Relaxed crystal structures

YNiIr2B2 (Cmmm), relaxed in r2SCAN:
{"group": "Cmmm", "cell": {"a": 5.407, "b": 8.777, "c": 3.179}, "sites": [["Y", "2a", 0, 0, 0], ["Ni", "2c", 0.5, 0, 0.5], ["Ir", "4f", 0.25, 0.25, 0.5], ["B", "4i", 0, 0.3416, 0]]}

LaNi2B2C (I4/mmm), relaxed in r2SCAN:
{"group": "I4/mmm", "cell": {"a": 3.779, "c": 9.776}, "sites": [["La", "2a", 0, 0, 0], ["C", "2b", 0, 0, 0.5], ["Ni", "4d", 0, 0.5, 0.25], ["B", "4e", 0, 0, 0.3475]]}

LaIr2B2C (I4/mmm), relaxed in r2SCAN:
{"group": "I4/mmm", "cell": {"a": 3.877, "c": 10.479}, "sites": [["La", "2a", 0, 0, 0], ["C", "2b", 0, 0, 0.5], ["Ir", "4d", 0, 0.5, 0.25], ["B", "4e", 0, 0, 0.3553]]}

LaThB2C2 (P21/m), relaxed in r2SCAN:
{"group": "P2_1/m", "cell": {"a": 3.88, "b": 3.831, "c": 12.997, "beta": 95.58}, "sites": [["La", "2e", 0.7975, 0.75, 0.1075], ["Th", "2e", 0.2049, 0.75, 0.3936], ["B", "2e", 0.3714, 0.25, 0.2025], ["B", "2e", 0.6354, 0.25, 0.3054], ["C", "2e", 0.2866, 0.25, 0.092], ["C", "2e", 0.728, 0.25, 0.418]]}

LaThB2C2 (P2/m), relaxed in r2SCAN:
{"group": "P2/m", "cell": {"a": 13.093, "b": 3.846, "c": 3.862, "beta": 97.6}, "sites": [["La", "2n", 0.1476, 0.5, 0.6417], ["B", "2m", 0.0587, 0, 0.0815], ["C", "2m", 0.1687, 0, 0.1585], ["Th", "2m", 0.6397, 0, 0.7474], ["B", "2n", 0.5467, 0.5, 0.1599], ["C", "2n", 0.6597, 0.5, 0.2665]]}

ThNi2B2C (I4/mmm), relaxed in r2SCAN:
{"group": "I4/mmm", "cell": {"a": 3.69, "c": 10.083}, "sites": [["Th", "2a", 0, 0, 0], ["C", "2b", 0, 0, 0.5], ["Ni", "4d", 0, 0.5, 0.25], ["B", "4e", 0, 0, 0.3504]]}

AcThB2C2 (P2/m), relaxed in r2SCAN:
{"group": "P2/m", "cell": {"a": 13.169, "b": 3.914, "c": 3.96, "beta": 98.28}, "sites": [["Ac", "2n", 0.1437, 0.5, 0.6262], ["B", "2m", 0.0593, 0, 0.0718], ["C", "2m", 0.1697, 0, 0.1447], ["Th", "2m", 0.64, 0, 0.7516], ["B", "2n", 0.547, 0.5, 0.1549], ["C", "2n", 0.6582, 0.5, 0.2761]]}

AcThB2C2 (C2/m), relaxed in r2SCAN:
{"group": "C2/m", "cell": {"a": 13.249, "b": 3.895, "c": 7.958, "beta": 98.41}, "sites": [["Ac", "4i", 0.1379, 0.5, 0.3411], ["Th", "4i", 0.147, 0.5, 0.8485], ["B", "4i", 0.0562, 0, 0.0478], ["C", "4i", 0.1677, 0, 0.0864], ["B", "4i", 0.0515, 0, 0.5674], ["C", "4i", 0.1606, 0, 0.6259]]}

BaThB2C2 (C2/m), relaxed in r2SCAN:
{"group": "C2/m", "cell": {"a": 14.039, "b": 3.937, "c": 8.228, "beta": 106.2}, "sites": [["Ba", "4i", 0.1304, 0.5, 0.3135], ["Th", "4i", 0.1566, 0.5, 0.8309], ["B", "4i", 0.0574, 0, 0.0059], ["C", "4i", 0.1649, 0, 0.0511], ["B", "4i", 0.0573, 0, 0.5527], ["C", "4i", 0.161, 0, 0.624]]}

AcThB2C2 (C2/m), relaxed in r2SCAN:
{"group": "I2/m", "cell": {"a": 13.457, "b": 3.919, "c": 7.9, "beta": 100.95}, "sites": [["Ac", "4i", 0.1341, 0.5, 0.3357], ["Th", "4i", 0.1524, 0.5, 0.8404], ["B", "4i", 0.0587, 0, 0.0337], ["C", "4i", 0.1674, 0, 0.0763], ["B", "4i", 0.0533, 0, 0.5651], ["C", "4i", 0.1645, 0, 0.6168]]}

LaThB2C2 (C2/m), relaxed in r2SCAN:
{"group": "C2/m", "cell": {"a": 12.996, "b": 3.832, "c": 7.786, "beta": 96.44}, "sites": [["La", "4i", 0.1416, 0.5, 0.3472], ["Th", "4i", 0.1443, 0.5, 0.8517], ["B", "4i", 0.0533, 0, 0.0606], ["C", "4i", 0.1666, 0, 0.0971], ["B", "4i", 0.0513, 0, 0.5674], ["C", "4i", 0.1616, 0, 0.6218]]}

AcThB2C2 (P-1), relaxed in r2SCAN:
{"group": "P-1", "cell": {"a": 6.855, "b": 7.806, "c": 3.967, "alpha": 89.97, "beta": 97.14, "gamma": 73.79}, "sites": [["Th", "2i", 0.2913, 0.928, 0.6947], ["Ac", "2i", 0.2764, 0.4296, 0.6901], ["B", "2i", 0.1106, 0.2042, 0.1278], ["B", "2i", 0.1009, 0.7412, 0.1193], ["C", "2i", 0.3335, 0.1478, 0.2164], ["C", "2i", 0.3219, 0.6899, 0.2123]]}
